Relaxed structures: R-3m CdCl2(0001) on Immm K2PtS2(011)

8 cells of CdCl2(0001) on 5 of K2PtS2(011), with [1-210] along [31-1]; the film is strained by +4.0% and −0.8% in the plane and −1.4% along its normal. The learned potential PET-MAD placed the film on the substrate, for up to three pairs of terminations. DFT then relaxed up to 6 Å on each side of the interface, with the rest of the substrate held and the rest of the film rigid, and the same atoms of each slab alone.

The interface (32 Cd, 64 Cl, 40 K, 20 Pt and 40 S atoms), relaxed in r2SCAN+rVV10:
196
Lattice="-5.4152 -5.8401 0 7.2203 -11.6803 0 0 0 56" pbc="T T F"
K 1.804 -16.232 6.533
K -0.001 -10.392 6.533
K 3.609 -10.392 6.533
K -1.806 -4.552 6.533
K 1.804 -4.552 6.533
S -0.004 -13.662 6.899
S 3.606 -13.662 6.899
S -1.809 -7.822 6.899
S 1.802 -7.822 6.899
S -0.004 -1.982 6.899
Pt 1.8 -12.78 8.143
Pt 5.41 -12.78 8.143
Pt -3.615 -6.94 8.143
Pt -0.005 -6.94 8.143
Pt 3.605 -6.94 8.143
S -0.004 -11.848 9.368
S 3.606 -11.848 9.368
S -1.809 -6.007 9.368
S 1.801 -6.007 9.368
S -0.004 -0.167 9.368
K 3.609 -15.044 9.901
K -1.806 -9.204 9.901
K 1.804 -9.204 9.901
K 5.414 -9.204 9.901
K -0.001 -3.364 9.901
K 1.805 -12.087 12.02
K 5.415 -12.087 12.02
K -3.61 -6.247 12.02
K 0 -6.247 12.02
K 3.61 -6.247 12.02
S 1.805 -15.296 12.526
S 0 -9.456 12.526
S 3.61 -9.456 12.526
S -1.805 -3.616 12.526
S 1.805 -3.615 12.526
Pt 0 -14.368 13.75
Pt 3.61 -14.368 13.75
Pt -1.805 -8.528 13.75
Pt 1.805 -8.528 13.75
Pt 0 -2.688 13.75
S 1.805 -13.44 14.974
S 5.415 -13.44 14.974
S -3.61 -7.6 14.974
S 0 -7.6 14.974
S 3.61 -7.6 14.974
K 1.805 -16.649 15.48
K 0 -10.809 15.48
K 3.61 -10.809 15.48
K -1.805 -4.969 15.48
K 1.805 -4.969 15.48
K 0 -13.663 17.644
K 3.61 -13.663 17.644
K -1.805 -7.823 17.644
K 1.805 -7.823 17.644
K 0 -1.983 17.644
S -1.805 -11.032 18.15
S 1.805 -11.032 18.15
S 5.415 -11.032 18.15
S -3.61 -5.192 18.15
S 0 -5.192 18.15
Pt 1.805 -15.944 19.373
Pt 0 -10.104 19.373
Pt 3.61 -10.104 19.373
Pt -1.805 -4.264 19.373
Pt 1.805 -4.264 19.373
S 3.61 -15.017 20.597
S -1.805 -9.176 20.597
S 1.805 -9.176 20.597
S 5.415 -9.176 20.597
S 0 -3.336 20.597
K 1.805 -12.385 21.103
K 5.415 -12.385 21.103
K -3.61 -6.545 21.103
K 0 -6.545 21.103
K 3.61 -6.545 21.103
K 1.802 -15.263 23.252
K -0.008 -9.418 23.257
K 3.603 -9.415 23.256
K -1.807 -3.591 23.252
K 1.8 -3.586 23.256
S -0.004 -12.619 23.768
S 3.603 -12.609 23.771
S -1.822 -6.797 23.772
S 1.795 -6.794 23.767
S -0.015 -0.939 23.773
Pt 1.794 -11.675 24.997
Pt 5.407 -11.677 25.003
Pt -3.618 -5.853 24.998
Pt -0.012 -5.861 24.988
Pt 3.597 -5.849 24.988
S 1.802 -16.623 26.239
S -0.024 -10.77 26.215
S 3.597 -10.766 26.229
S -1.811 -4.958 26.231
S 1.785 -4.95 26.216
K 0.044 -14.037 26.634
K 3.655 -14.034 26.612
K 0.019 -2.343 26.646
K -1.81 -8.186 26.707
K 1.821 -8.195 26.683
Cl 3.955 -7.9 29.441
Cl 0.148 -7.228 29.397
Cl -3.695 -6.549 29.388
Cl 2.365 -14.427 29.475
Cl 5.093 -11.644 29.46
Cl 1.29 -10.845 29.525
Cl -2.523 -10.06 29.529
Cl -0.977 -3.465 29.509
Cd 1.845 -16.704 30.741
Cd -1.54 -5.728 30.754
Cd 3.448 -10.133 30.858
Cd 2.312 -6.43 30.876
Cd 4.604 -13.737 31.029
Cd 0.748 -12.998 30.988
Cd -0.362 -9.384 30.953
Cd 1.23 -2.798 31.002
Cl 5.615 -9.401 32.231
Cl 0.603 -5.026 32.249
Cl -3.224 -4.314 32.203
Cl -0.957 -11.578 32.326
Cl 1.813 -8.615 32.274
Cl -2.002 -7.85 32.297
Cl -0.427 -1.295 32.325
Cl 2.918 -12.285 32.356
Cl 1.949 -16.686 35.194
Cl 4.657 -13.767 35.194
Cl 0.821 -13.036 35.194
Cl 3.529 -10.116 35.194
Cl -0.307 -9.386 35.194
Cl 2.401 -6.466 35.194
Cl -1.435 -5.736 35.194
Cl 1.272 -2.816 35.194
Cd 2.997 -12.305 36.603
Cd -0.839 -11.575 36.603
Cd 5.704 -9.384 36.603
Cd 1.869 -8.654 36.603
Cd -1.967 -7.924 36.603
Cd 0.741 -5.004 36.603
Cd -3.095 -4.274 36.603
Cd -0.388 -1.354 36.603
Cl 2.465 -14.493 38.011
Cl 5.173 -11.573 38.011
Cl 1.337 -10.843 38.011
Cl -2.499 -10.113 38.011
Cl 4.045 -7.923 38.011
Cl 0.209 -7.192 38.011
Cl -3.627 -6.463 38.011
Cl -0.919 -3.542 38.011
Cl 3.002 -12.306 40.904
Cl -0.833 -11.576 40.904
Cl 5.71 -9.386 40.904
Cl 1.874 -8.656 40.904
Cl -1.962 -7.926 40.904
Cl 0.746 -5.006 40.904
Cl -3.09 -4.276 40.904
Cl -0.382 -1.356 40.904
Cd 2.47 -14.495 42.313
Cd 5.178 -11.575 42.313
Cd 1.342 -10.844 42.313
Cd -2.493 -10.114 42.313
Cd 4.05 -7.924 42.313
Cd 0.214 -7.194 42.313
Cd -3.622 -6.464 42.313
Cd -0.914 -3.544 42.313
Cl 1.939 -16.683 43.721
Cl 4.646 -13.763 43.721
Cl 0.811 -13.033 43.721
Cl 3.518 -10.113 43.721
Cl -0.318 -9.383 43.721
Cl 2.39 -6.463 43.721
Cl -1.446 -5.732 43.721
Cl 1.262 -2.812 43.721
Cl 2.542 -14.513 46.674
Cl 5.25 -11.593 46.674
Cl 1.414 -10.863 46.674
Cl -2.422 -10.133 46.674
Cl 4.121 -7.943 46.674
Cl 0.286 -7.213 46.674
Cl -3.55 -6.483 46.674
Cl -0.842 -3.563 46.674
Cd 2.012 -16.701 48.079
Cd 4.719 -13.781 48.079
Cd 0.884 -13.051 48.079
Cd 3.591 -10.131 48.079
Cd -0.245 -9.401 48.079
Cd 2.463 -6.481 48.079
Cd -1.373 -5.751 48.079
Cd 1.335 -2.831 48.079
Cl 3.064 -12.32 49.489
Cl -0.771 -11.59 49.489
Cl 5.772 -9.4 49.489
Cl 1.936 -8.67 49.489
Cl -1.9 -7.94 49.489
Cl 0.808 -5.02 49.489
Cl -3.028 -4.29 49.489
Cl -0.32 -1.37 49.489

The strained slab of R-3m CdCl2(0001) alone (32 Cd and 64 Cl atoms), relaxed in r2SCAN+rVV10:
96
Lattice="-5.4152 -5.8401 0 7.2203 -11.6803 0 0 0 33.6" pbc="T T F"
Cl 2.367 -14.488 6.771
Cl 5.075 -11.568 6.771
Cl 1.239 -10.838 6.771
Cl -2.597 -10.108 6.771
Cl 3.947 -7.918 6.771
Cl 0.111 -7.188 6.771
Cl -3.725 -6.458 6.771
Cl -1.017 -3.538 6.771
Cd 1.842 -16.677 8.183
Cd 4.549 -13.757 8.183
Cd 0.714 -13.026 8.183
Cd 3.421 -10.106 8.183
Cd -0.415 -9.376 8.183
Cd 2.293 -6.456 8.183
Cd -1.543 -5.726 8.183
Cd 1.165 -2.806 8.183
Cl 2.892 -12.296 9.589
Cl -0.944 -11.566 9.589
Cl 5.599 -9.376 9.589
Cl 1.764 -8.646 9.589
Cl -2.072 -7.916 9.589
Cl 0.636 -4.996 9.589
Cl -3.2 -4.266 9.589
Cl -0.493 -1.346 9.589
Cl 1.929 -16.694 12.534
Cl 4.637 -13.774 12.534
Cl 0.801 -13.044 12.534
Cl 3.508 -10.124 12.534
Cl -0.327 -9.394 12.534
Cl 2.38 -6.474 12.534
Cl -1.455 -5.744 12.534
Cl 1.252 -2.824 12.534
Cd 2.977 -12.312 13.943
Cd -0.859 -11.582 13.943
Cd 5.684 -9.392 13.943
Cd 1.848 -8.662 13.943
Cd -1.987 -7.932 13.943
Cd 0.72 -5.012 13.943
Cd -3.116 -4.282 13.943
Cd -0.408 -1.362 13.943
Cl 2.445 -14.5 15.351
Cl 5.152 -11.58 15.351
Cl 1.317 -10.85 15.351
Cl -2.519 -10.12 15.351
Cl 4.024 -7.93 15.351
Cl 0.189 -7.2 15.351
Cl -3.647 -6.47 15.351
Cl -0.94 -3.55 15.351
Cl 2.982 -12.314 18.244
Cl -0.854 -11.584 18.244
Cl 5.69 -9.394 18.244
Cl 1.854 -8.664 18.244
Cl -1.982 -7.934 18.244
Cl 0.726 -5.014 18.244
Cl -3.11 -4.284 18.244
Cl -0.403 -1.364 18.244
Cd 2.45 -14.502 19.653
Cd 5.158 -11.582 19.653
Cd 1.322 -10.852 19.653
Cd -2.514 -10.122 19.653
Cd 4.029 -7.932 19.653
Cd 0.194 -7.202 19.653
Cd -3.642 -6.472 19.653
Cd -0.935 -3.552 19.653
Cl 1.918 -16.69 21.061
Cl 4.626 -13.77 21.061
Cl 0.79 -13.04 21.061
Cl 3.498 -10.12 21.061
Cl -0.338 -9.39 21.061
Cl 2.37 -6.47 21.061
Cl -1.466 -5.74 21.061
Cl 1.241 -2.82 21.061
Cl 2.522 -14.521 24.013
Cl 5.229 -11.601 24.013
Cl 1.393 -10.871 24.013
Cl -2.442 -10.141 24.013
Cl 4.101 -7.951 24.013
Cl 0.265 -7.221 24.013
Cl -3.57 -6.491 24.013
Cl -0.863 -3.571 24.013
Cd 1.991 -16.709 25.418
Cd 4.699 -13.789 25.418
Cd 0.863 -13.058 25.418
Cd 3.571 -10.138 25.418
Cd -0.265 -9.408 25.418
Cd 2.442 -6.488 25.418
Cd -1.393 -5.758 25.418
Cd 1.314 -2.838 25.418
Cl 3.044 -12.328 26.829
Cl -0.792 -11.598 26.829
Cl 5.752 -9.408 26.829
Cl 1.916 -8.678 26.829
Cl -1.92 -7.948 26.829
Cl 0.788 -5.028 26.829
Cl -3.048 -4.298 26.829
Cl -0.34 -1.378 26.829
